Relaxed structures from a DFT study of these cases:
- B in place of one Ta atom 0.6 Å below the N-terminated ε-TaN(10-11) surface
- B in place of one Ta atom 0.9 Å below the N-terminated ε-TaN(10-11) surface
- B in place of one Ta atom 3.3 Å below the N-terminated ε-TaN(10-11) surface
- B in place of one Ta atom 3.7 Å below the N-terminated ε-TaN(10-11) surface

They can include metastable forms, forms that only their symmetry keeps from distorting, and reference structures, such as a clean host or a free molecule. Many lattices were held, and may come from another functional. Learned potentials proposed many of the starting structures, and made any amorphous part.

A slab (1 B, 45 N and 44 Ta atoms), relaxed in rev-vdW-DF2 with the first 33 atoms held:
90
Lattice="9.488 0 0 -3.4012 8.8574 0 0 0 25.2" pbc="T T F"
N 0.359 2.33 5.5
N 5.551 5.282 5.5
N 1.255 8.235 5.5
Ta 6.535 0.306 6.053
Ta 2.239 3.258 6.053
Ta -2.057 6.211 6.053
Ta 0.359 0.523 6.462
N 7.238 2.316 6.462
Ta 5.551 3.475 6.462
N 2.942 5.268 6.462
Ta 1.254 6.428 6.462
N -1.355 8.221 6.462
Ta 3.671 0.74 6.87
Ta -0.625 3.692 6.87
Ta 4.566 6.645 6.87
N 3.864 2.828 7.423
N -0.433 5.78 7.423
N 4.759 8.732 7.423
N 5.551 0.68 7.949
N 1.254 3.633 7.949
N 6.446 6.585 7.949
Ta 7.431 1.608 8.502
Ta 3.134 4.561 8.502
Ta -1.162 7.513 8.502
N 2.942 0.666 8.91
Ta 1.254 1.825 8.91
N -1.355 3.619 8.91
Ta 6.446 4.778 8.91
N 3.837 6.571 8.91
Ta 2.15 7.73 8.91
Ta 4.566 2.043 9.318
Ta 0.27 4.995 9.318
Ta 5.462 7.948 9.318
N -0.432 1.179 9.877
N 4.767 4.132 9.883
N 0.466 7.083 9.874
N 6.443 1.981 10.412
N 2.154 4.932 10.402
N -2.149 7.885 10.399
Ta -0.262 8.825 10.94
Ta 8.317 2.916 10.954
Ta 4.042 5.865 10.959
Ta 6.453 0.171 11.358
N 3.838 1.979 11.362
Ta 2.149 3.128 11.354
N -0.464 4.924 11.361
Ta -2.147 6.079 11.362
N 4.738 7.871 11.38
Ta 0.269 0.395 11.769
Ta 5.464 3.361 11.8
Ta 1.174 6.299 11.762
N 0.457 2.489 12.315
N 1.363 8.391 12.314
N 5.674 5.434 12.363
N 2.159 0.354 12.823
N 3.052 6.244 12.845
N 7.338 3.287 12.87
Ta 4.037 1.276 13.401
Ta -0.289 4.208 13.424
Ta 4.944 7.157 13.441
Ta -1.21 7.401 13.749
N 9.034 0.301 13.816
Ta 7.351 1.472 13.811
N 4.716 3.28 13.835
Ta 3.019 4.431 13.794
N 0.439 6.21 13.772
Ta 1.16 1.685 14.207
Ta 2.053 7.597 14.222
Ta 6.362 4.648 14.327
N 1.328 3.785 14.744
N 5.643 0.832 14.755
N 6.61 6.73 14.835
N 3.025 1.61 15.263
N -1.235 4.502 15.335
N 3.947 7.496 15.325
Ta 0.635 5.58 15.836
Ta 4.872 2.637 15.922
B -1.895 6.902 15.942
Ta 5.803 8.601 15.896
Ta 8.15 2.673 16.211
N 5.407 4.574 16.213
Ta 3.79 5.622 16.214
Ta -0.401 8.649 16.176
N 0.448 1.633 16.291
N 1.317 7.561 16.275
Ta 6.357 0.142 16.557
Ta 2.024 3.08 16.551
N -2.087 7.832 17.026
N 6.483 2.048 17.109
N 2.123 4.966 17.137

A slab (1 B, 45 N and 44 Ta atoms), relaxed in rev-vdW-DF2 with the first 33 atoms held:
90
Lattice="9.488 0 0 -3.4012 8.8574 0 0 0 25.2" pbc="T T F"
N 0.359 2.33 5.5
N 5.551 5.282 5.5
N 1.255 8.235 5.5
Ta 6.535 0.306 6.053
Ta 2.239 3.258 6.053
Ta -2.057 6.211 6.053
Ta 0.359 0.523 6.462
N 7.238 2.316 6.462
Ta 5.551 3.475 6.462
N 2.942 5.268 6.462
Ta 1.254 6.428 6.462
N -1.355 8.221 6.462
Ta 3.671 0.74 6.87
Ta -0.625 3.692 6.87
Ta 4.566 6.645 6.87
N 3.864 2.828 7.423
N -0.433 5.78 7.423
N 4.759 8.732 7.423
N 5.551 0.68 7.949
N 1.254 3.633 7.949
N 6.446 6.585 7.949
Ta 7.431 1.608 8.502
Ta 3.134 4.561 8.502
Ta -1.162 7.513 8.502
N 2.942 0.666 8.91
Ta 1.254 1.825 8.91
N -1.355 3.619 8.91
Ta 6.446 4.778 8.91
N 3.837 6.571 8.91
Ta 2.15 7.73 8.91
Ta 4.566 2.043 9.318
Ta 0.27 4.995 9.318
Ta 5.462 7.948 9.318
N -0.432 1.182 9.873
N 4.766 4.13 9.881
N 0.468 7.081 9.878
N 6.444 1.985 10.409
N 2.149 4.929 10.403
N -2.146 7.884 10.4
Ta -0.264 8.817 10.949
Ta 8.323 2.919 10.958
Ta 4.034 5.863 10.952
Ta 6.448 0.176 11.352
N 3.842 1.971 11.363
Ta 2.152 3.122 11.353
N -0.462 4.926 11.366
Ta -2.147 6.08 11.361
N 4.73 7.877 11.354
Ta 0.273 0.395 11.763
Ta 5.471 3.36 11.802
Ta 1.166 6.295 11.778
N 0.464 2.485 12.318
N 5.667 5.437 12.338
N 1.367 8.386 12.32
N 2.16 0.329 12.833
N 3.04 6.223 12.84
N 7.344 3.3 12.872
Ta 4.045 1.267 13.406
Ta -0.271 4.212 13.433
Ta 4.928 7.169 13.396
N 9.045 0.301 13.808
Ta 7.373 1.475 13.799
N 4.736 3.288 13.829
Ta 3.027 4.413 13.79
N 0.422 6.213 13.83
Ta -1.256 7.382 13.804
Ta 1.17 1.674 14.208
Ta 2.065 7.589 14.226
Ta 6.368 4.711 14.334
N 5.678 0.839 14.745
N 6.518 6.764 14.705
N 1.337 3.77 14.758
N 3.044 1.62 15.257
N -1.236 4.499 15.305
N 3.96 7.488 15.302
Ta 4.915 2.635 15.904
Ta 0.559 5.606 15.928
Ta 5.917 8.461 15.86
Ta 8.21 2.671 16.188
N 5.408 4.566 16.222
Ta 3.788 5.616 16.204
Ta -0.351 8.648 16.171
N 0.468 1.584 16.255
N 1.362 7.612 16.257
Ta 6.411 0.141 16.543
Ta 2.05 3.064 16.55
B -1.22 6.623 17.02
N 6.539 2.039 17.091
N 2.143 4.945 17.148
N -2.002 7.73 17.127

A slab (1 B, 45 N and 44 Ta atoms), relaxed in rev-vdW-DF2 with the first 33 atoms held:
90
Lattice="9.488 0 0 -3.4012 8.8574 0 0 0 25.2" pbc="T T F"
N 0.359 2.33 5.5
N 5.551 5.282 5.5
N 1.255 8.235 5.5
Ta 6.535 0.306 6.053
Ta 2.239 3.258 6.053
Ta -2.057 6.211 6.053
Ta 0.359 0.523 6.462
N 7.238 2.316 6.462
Ta 5.551 3.475 6.462
N 2.942 5.268 6.462
Ta 1.254 6.428 6.462
N -1.355 8.221 6.462
Ta 3.671 0.74 6.87
Ta -0.625 3.692 6.87
Ta 4.566 6.645 6.87
N 3.864 2.828 7.423
N -0.433 5.78 7.423
N 4.759 8.732 7.423
N 5.551 0.68 7.949
N 1.254 3.633 7.949
N 6.446 6.585 7.949
Ta 7.431 1.608 8.502
Ta 3.134 4.561 8.502
Ta -1.162 7.513 8.502
N 2.942 0.666 8.91
Ta 1.254 1.825 8.91
N -1.355 3.619 8.91
Ta 6.446 4.778 8.91
N 3.837 6.571 8.91
Ta 2.15 7.73 8.91
Ta 4.566 2.043 9.318
Ta 0.27 4.995 9.318
Ta 5.462 7.948 9.318
N -0.428 1.176 9.878
N 4.765 4.135 9.875
N 0.466 7.085 9.878
N 6.447 1.976 10.404
N 2.15 4.935 10.403
N -2.147 7.892 10.405
Ta 8.331 2.91 10.95
Ta 4.033 5.872 10.953
Ta -0.266 8.827 10.951
Ta 6.443 0.17 11.359
N 3.841 1.975 11.364
Ta 2.155 3.128 11.354
N -0.455 4.921 11.368
Ta -2.133 6.096 11.378
N 4.731 7.878 11.378
Ta 0.274 0.396 11.783
Ta 5.473 3.353 11.766
Ta 1.166 6.299 11.774
N 0.475 2.481 12.321
N 5.662 5.447 12.326
N 1.356 8.387 12.313
N 7.354 3.271 12.848
N 2.157 0.335 12.863
N 3.045 6.241 12.853
Ta 4.032 1.272 13.423
Ta -0.256 4.206 13.414
Ta 4.91 7.171 13.442
N 9.031 0.311 13.83
Ta 7.346 1.462 13.828
N 4.763 3.282 13.787
Ta 3.067 4.429 13.794
N 0.424 6.213 13.804
Ta -1.251 7.368 13.766
Ta 1.18 1.71 14.235
Ta 6.379 4.648 14.216
Ta 2.022 7.598 14.229
N 1.366 3.791 14.742
N 6.567 6.74 14.741
N 5.627 0.813 14.761
N 3.078 1.714 15.277
N -1.235 4.503 15.318
N 3.906 7.503 15.336
Ta 4.939 2.673 15.834
Ta 0.667 5.569 15.871
Ta 5.948 8.544 15.898
Ta 8.132 2.648 16.231
Ta 3.896 5.638 16.22
N 0.426 1.692 16.278
N 5.645 4.623 16.262
N 1.087 7.693 16.357
Ta 2.112 3.06 16.507
Ta -2.154 6.035 16.514
B -0.373 7.574 16.539
Ta 6.3 0.089 16.556
N -1.711 7.998 16.869
N 6.438 1.96 17.136
N 2.231 4.99 17.104

A slab (1 B, 45 N and 44 Ta atoms), relaxed in rev-vdW-DF2 with the first 33 atoms held:
90
Lattice="9.488 0 0 -3.4012 8.8574 0 0 0 25.2" pbc="T T F"
N 0.359 2.33 5.5
N 5.551 5.282 5.5
N 1.255 8.235 5.5
Ta 6.535 0.306 6.053
Ta 2.239 3.258 6.053
Ta -2.057 6.211 6.053
Ta 0.359 0.523 6.462
N 7.238 2.316 6.462
Ta 5.551 3.475 6.462
N 2.942 5.268 6.462
Ta 1.254 6.428 6.462
N -1.355 8.221 6.462
Ta 3.671 0.74 6.87
Ta -0.625 3.692 6.87
Ta 4.566 6.645 6.87
N 3.864 2.828 7.423
N -0.433 5.78 7.423
N 4.759 8.732 7.423
N 5.551 0.68 7.949
N 1.254 3.633 7.949
N 6.446 6.585 7.949
Ta 7.431 1.608 8.502
Ta 3.134 4.561 8.502
Ta -1.162 7.513 8.502
N 2.942 0.666 8.91
Ta 1.254 1.825 8.91
N -1.355 3.619 8.91
Ta 6.446 4.778 8.91
N 3.837 6.571 8.91
Ta 2.15 7.73 8.91
Ta 4.566 2.043 9.318
Ta 0.27 4.995 9.318
Ta 5.462 7.948 9.318
N -0.428 1.177 9.879
N 4.764 4.134 9.874
N 0.465 7.085 9.875
N 6.448 1.979 10.403
N 2.15 4.932 10.402
N -2.147 7.89 10.407
Ta 8.333 2.912 10.951
Ta 4.033 5.87 10.95
Ta -0.271 8.825 10.953
Ta 6.442 0.173 11.355
N 3.838 1.977 11.361
Ta 2.154 3.129 11.363
N -0.452 4.918 11.375
Ta -2.128 6.095 11.376
N 4.729 7.878 11.371
Ta 0.276 0.395 11.784
Ta 5.476 3.357 11.766
Ta 1.164 6.297 11.768
N 0.477 2.479 12.334
N 5.667 5.45 12.324
N 1.351 8.386 12.3
N 7.358 3.279 12.843
N 3.046 6.234 12.847
N 2.155 0.333 12.88
Ta 4.018 1.277 13.414
Ta -0.252 4.201 13.433
Ta 4.913 7.168 13.421
N 9.028 0.314 13.81
Ta 7.342 1.474 13.82
N 4.763 3.29 13.784
Ta 3.062 4.428 13.796
N 0.438 6.195 13.798
Ta -1.216 7.381 13.82
Ta 6.398 4.65 14.219
Ta 2.014 7.598 14.205
Ta 1.156 1.696 14.261
N 5.61 0.826 14.737
N 6.562 6.75 14.714
N 1.38 3.773 14.76
N 3.05 1.681 15.265
N 3.856 7.517 15.286
N -1.221 4.548 15.387
Ta 4.903 2.662 15.815
Ta 0.74 5.524 15.863
Ta 5.656 8.584 15.948
Ta 8.101 2.67 16.234
N 5.661 4.545 16.224
N 0.378 1.634 16.312
Ta 4.025 5.7 16.323
N 1.106 7.655 16.299
B -0.326 7.485 16.394
Ta 6.263 0.129 16.53
Ta 2.137 3.055 16.531
Ta -2.194 6.168 16.494
N 6.407 1.982 17.139
N 2.327 4.979 17.118
N 5.616 7.048 17.247

A slab (1 B, 45 N and 44 Ta atoms), relaxed in rev-vdW-DF2 with the first 33 atoms held:
90
Lattice="9.488 0 0 -3.4012 8.8574 0 0 0 25.2" pbc="T T F"
N 0.359 2.33 5.5
N 5.551 5.282 5.5
N 1.255 8.235 5.5
Ta 6.535 0.306 6.053
Ta 2.239 3.258 6.053
Ta -2.057 6.211 6.053
Ta 0.359 0.523 6.462
N 7.238 2.316 6.462
Ta 5.551 3.475 6.462
N 2.942 5.268 6.462
Ta 1.254 6.428 6.462
N -1.355 8.221 6.462
Ta 3.671 0.74 6.87
Ta -0.625 3.692 6.87
Ta 4.566 6.645 6.87
N 3.864 2.828 7.423
N -0.433 5.78 7.423
N 4.759 8.732 7.423
N 5.551 0.68 7.949
N 1.254 3.633 7.949
N 6.446 6.585 7.949
Ta 7.431 1.608 8.502
Ta 3.134 4.561 8.502
Ta -1.162 7.513 8.502
N 2.942 0.666 8.91
Ta 1.254 1.825 8.91
N -1.355 3.619 8.91
Ta 6.446 4.778 8.91
N 3.837 6.571 8.91
Ta 2.15 7.73 8.91
Ta 4.566 2.043 9.318
Ta 0.27 4.995 9.318
Ta 5.462 7.948 9.318
N -0.42 1.173 9.887
N 4.755 4.129 9.878
N 0.467 7.084 9.861
N 6.45 1.992 10.401
N 2.145 4.932 10.402
N -2.139 7.863 10.42
Ta 8.342 2.914 10.952
Ta 4.022 5.868 10.953
Ta -0.255 8.808 10.951
Ta 6.471 0.187 11.344
Ta -2.174 6.054 11.321
N 3.827 1.962 11.374
Ta 2.152 3.127 11.359
N -0.474 4.948 11.363
N 4.742 7.877 11.362
Ta 0.299 0.362 11.792
Ta 5.454 3.351 11.778
Ta 1.156 6.33 11.757
N 0.48 2.477 12.326
N 5.648 5.445 12.322
N 1.394 8.417 12.286
N 7.348 3.299 12.833
N 3.022 6.265 12.845
N 2.253 0.04 13.014
Ta 4.046 1.262 13.422
Ta -0.288 4.277 13.398
Ta 4.923 7.178 13.423
N 9.061 0.319 13.809
Ta 7.379 1.496 13.789
N 4.725 3.28 13.809
Ta 3.043 4.457 13.792
N 0.182 6.525 13.756
B -0.543 7.876 14.021
Ta 1.18 1.703 14.214
Ta 6.336 4.659 14.224
Ta 2.042 7.649 14.21
N 5.675 0.876 14.746
N 1.333 3.852 14.719
N 6.478 6.725 14.787
N 3.029 1.641 15.292
N -1.267 4.615 15.275
N 3.915 7.543 15.281
Ta 4.942 2.673 15.893
Ta 0.653 5.659 15.859
Ta 5.826 8.597 15.871
Ta 8.182 2.753 16.196
Ta 3.888 5.692 16.205
Ta -0.393 8.643 16.208
N 0.437 1.723 16.267
N 5.599 4.616 16.294
N 1.338 7.625 16.289
Ta 6.39 0.17 16.544
Ta 2.061 3.14 16.514
Ta -2.267 6.086 16.474
N -2.081 7.984 17.047
N 6.538 2.071 17.1
N 2.208 5.047 17.069

A slab (1 B, 45 N and 44 Ta atoms), relaxed in rev-vdW-DF2 with the first 33 atoms held:
90
Lattice="9.488 0 0 -3.4012 8.8574 0 0 0 25.2" pbc="T T F"
N 0.359 2.33 5.5
N 5.551 5.282 5.5
N 1.255 8.235 5.5
Ta 6.535 0.306 6.053
Ta 2.239 3.258 6.053
Ta -2.057 6.211 6.053
Ta 0.359 0.523 6.462
N 7.238 2.316 6.462
Ta 5.551 3.475 6.462
N 2.942 5.268 6.462
Ta 1.254 6.428 6.462
N -1.355 8.221 6.462
Ta 3.671 0.74 6.87
Ta -0.625 3.692 6.87
Ta 4.566 6.645 6.87
N 3.864 2.828 7.423
N -0.433 5.78 7.423
N 4.759 8.732 7.423
N 5.551 0.68 7.949
N 1.254 3.633 7.949
N 6.446 6.585 7.949
Ta 7.431 1.608 8.502
Ta 3.134 4.561 8.502
Ta -1.162 7.513 8.502
N 2.942 0.666 8.91
Ta 1.254 1.825 8.91
N -1.355 3.619 8.91
Ta 6.446 4.778 8.91
N 3.837 6.571 8.91
Ta 2.15 7.73 8.91
Ta 4.566 2.043 9.318
Ta 0.27 4.995 9.318
Ta 5.462 7.948 9.318
N -0.425 1.181 9.871
N 4.757 4.127 9.876
N 0.463 7.085 9.868
N 6.445 1.982 10.405
N 2.153 4.936 10.4
N -2.15 7.874 10.42
Ta 8.344 2.918 10.947
Ta 4.037 5.875 10.941
Ta -0.28 8.793 10.976
Ta -2.145 6.059 11.3
N 4.726 7.895 11.349
Ta 6.434 0.18 11.361
N 3.825 1.95 11.385
Ta 2.161 3.128 11.356
N -0.447 4.935 11.364
Ta 0.265 0.402 11.776
Ta 5.465 3.358 11.772
Ta 1.179 6.305 11.786
N 0.488 2.485 12.324
N 5.683 5.472 12.289
N 1.343 8.394 12.335
N 7.358 3.312 12.819
N 3.082 6.263 12.826
N 2.093 0.078 13.045
Ta 4.024 1.263 13.437
Ta -0.222 4.251 13.405
Ta 4.953 7.21 13.388
N 9.019 0.366 13.8
Ta 7.352 1.516 13.788
N 4.753 3.302 13.796
Ta 3.072 4.462 13.788
N 0.488 6.217 13.792
Ta 1.169 1.714 14.237
Ta 6.408 4.711 14.163
Ta 2.082 7.609 14.197
B -1.52 8.03 14.268
N -2.624 6.962 14.539
N 5.666 0.876 14.746
N 1.393 3.806 14.749
N -1.222 4.632 15.249
N 3.063 1.654 15.305
N 3.988 7.543 15.277
Ta 0.682 5.651 15.821
Ta 4.974 2.713 15.851
Ta 5.874 8.601 15.865
Ta 8.186 2.784 16.2
N 5.688 4.732 16.22
Ta 3.916 5.706 16.2
N 1.339 7.628 16.217
Ta -0.41 8.651 16.21
N 0.433 1.749 16.282
Ta 6.403 0.177 16.527
Ta -2.198 6.121 16.469
Ta 2.108 3.141 16.555
N 6.542 2.079 17.084
N 2.248 5.037 17.086
N -2.053 7.983 17.112

A slab (1 B, 45 N and 44 Ta atoms), relaxed in rev-vdW-DF2 with the first 33 atoms held:
90
Lattice="9.488 0 0 -3.4012 8.8574 0 0 0 25.2" pbc="T T F"
N 0.359 2.33 5.5
N 5.551 5.282 5.5
N 1.255 8.235 5.5
Ta 6.535 0.306 6.053
Ta 2.239 3.258 6.053
Ta -2.057 6.211 6.053
Ta 0.359 0.523 6.462
N 7.238 2.316 6.462
Ta 5.551 3.475 6.462
N 2.942 5.268 6.462
Ta 1.254 6.428 6.462
N -1.355 8.221 6.462
Ta 3.671 0.74 6.87
Ta -0.625 3.692 6.87
Ta 4.566 6.645 6.87
N 3.864 2.828 7.423
N -0.433 5.78 7.423
N 4.759 8.732 7.423
N 5.551 0.68 7.949
N 1.254 3.633 7.949
N 6.446 6.585 7.949
Ta 7.431 1.608 8.502
Ta 3.134 4.561 8.502
Ta -1.162 7.513 8.502
N 2.942 0.666 8.91
Ta 1.254 1.825 8.91
N -1.355 3.619 8.91
Ta 6.446 4.778 8.91
N 3.837 6.571 8.91
Ta 2.15 7.73 8.91
Ta 4.566 2.043 9.318
Ta 0.27 4.995 9.318
Ta 5.462 7.948 9.318
N -0.429 1.175 9.88
N 4.762 4.132 9.873
N 0.466 7.085 9.877
N 6.438 1.972 10.412
N 2.148 4.918 10.393
N -2.135 7.892 10.415
Ta 8.315 2.908 10.946
Ta 4.026 5.857 10.948
Ta -0.223 8.85 10.994
N 3.843 1.974 11.303
Ta 2.17 3.108 11.348
Ta 6.431 0.162 11.363
N -0.474 4.915 11.355
Ta -2.155 6.075 11.355
N 4.732 7.876 11.362
Ta 0.278 0.39 11.786
Ta 5.407 3.307 11.799
Ta 1.172 6.284 11.768
N 0.458 2.483 12.305
N 5.642 5.43 12.309
N 1.368 8.329 12.278
N 7.322 3.269 12.83
N 2.225 0.358 12.923
N 3.038 6.239 12.853
Ta -0.281 4.215 13.405
Ta 4.905 7.165 13.411
N 9.019 0.297 13.813
Ta 7.336 1.464 13.809
N 4.763 3.284 13.795
Ta 3.073 4.408 13.783
N 0.428 6.203 13.819
Ta -1.281 7.309 13.818
B 3.115 0.502 14.119
Ta 1.057 1.735 14.217
Ta 6.347 4.637 14.203
Ta 2.003 7.667 14.189
N 1.355 3.786 14.739
N 5.685 0.807 14.787
N 6.513 6.715 14.768
N 3.044 1.529 15.153
N -1.259 4.537 15.311
N 3.899 7.484 15.281
Ta 4.936 2.6 15.772
Ta 0.656 5.575 15.891
Ta 5.814 8.516 15.896
Ta 8.166 2.669 16.214
Ta 3.879 5.634 16.206
N 0.436 1.644 16.288
N 5.607 4.59 16.26
N 1.305 7.573 16.29
Ta -0.463 8.541 16.291
Ta 2.11 3.041 16.499
Ta 6.372 0.108 16.558
Ta -2.255 5.991 16.554
N 6.503 2.014 17.079
N 2.24 4.928 17.101
N -2.122 7.89 17.153

A slab (1 B, 45 N and 44 Ta atoms), relaxed in rev-vdW-DF2 with the first 33 atoms held:
90
Lattice="9.488 0 0 -3.4012 8.8574 0 0 0 25.2" pbc="T T F"
N 0.359 2.33 5.5
N 5.551 5.282 5.5
N 1.255 8.235 5.5
Ta 6.535 0.306 6.053
Ta 2.239 3.258 6.053
Ta -2.057 6.211 6.053
Ta 0.359 0.523 6.462
N 7.238 2.316 6.462
Ta 5.551 3.475 6.462
N 2.942 5.268 6.462
Ta 1.254 6.428 6.462
N -1.355 8.221 6.462
Ta 3.671 0.74 6.87
Ta -0.625 3.692 6.87
Ta 4.566 6.645 6.87
N 3.864 2.828 7.423
N -0.433 5.78 7.423
N 4.759 8.732 7.423
N 5.551 0.68 7.949
N 1.254 3.633 7.949
N 6.446 6.585 7.949
Ta 7.431 1.608 8.502
Ta 3.134 4.561 8.502
Ta -1.162 7.513 8.502
N 2.942 0.666 8.91
Ta 1.254 1.825 8.91
N -1.355 3.619 8.91
Ta 6.446 4.778 8.91
N 3.837 6.571 8.91
Ta 2.15 7.73 8.91
Ta 4.566 2.043 9.318
Ta 0.27 4.995 9.318
Ta 5.462 7.948 9.318
N -0.435 1.18 9.869
N 4.765 4.131 9.876
N 0.466 7.086 9.88
N 6.439 1.978 10.412
N 2.151 4.912 10.395
N -2.146 7.887 10.404
Ta 8.322 2.912 10.948
Ta 4.032 5.856 10.945
Ta -0.244 8.851 11.017
N 3.855 1.973 11.31
Ta 6.416 0.166 11.363
Ta 2.178 3.099 11.352
N -0.465 4.914 11.363
Ta -2.142 6.082 11.351
N 4.711 7.875 11.354
Ta 0.252 0.387 11.77
Ta 5.417 3.314 11.809
Ta 1.175 6.28 11.764
N 0.474 2.477 12.314
N 5.661 5.444 12.306
N 1.369 8.317 12.286
N 2.096 0.324 12.812
N 7.342 3.281 12.834
N 3.055 6.232 12.843
Ta -0.252 4.201 13.41
Ta 4.921 7.176 13.402
N 9.008 0.324 13.806
Ta 7.32 1.482 13.795
N 4.786 3.325 13.827
Ta 3.088 4.419 13.789
N 0.439 6.209 13.816
Ta -1.224 7.419 13.801
Ta 1.19 1.65 14.184
Ta 6.374 4.678 14.196
Ta 2.038 7.604 14.194
B 4.086 0.708 14.579
N 5.552 0.862 14.696
N 1.39 3.748 14.724
N 6.565 6.764 14.743
N 3.121 1.542 15.23
N -1.241 4.546 15.302
N 3.922 7.514 15.271
Ta 4.972 2.732 15.851
Ta 0.661 5.586 15.895
Ta 5.821 8.55 15.882
N 0.461 1.664 16.247
Ta 8.19 2.675 16.193
Ta 3.849 5.666 16.224
N 5.625 4.671 16.278
N 1.369 7.566 16.329
Ta -0.453 8.501 16.345
Ta 6.388 0.138 16.541
Ta 2.131 3.048 16.507
Ta -2.226 6.021 16.54
N 6.516 2.042 17.083
N 2.223 4.931 17.113
N -2.154 7.901 17.163
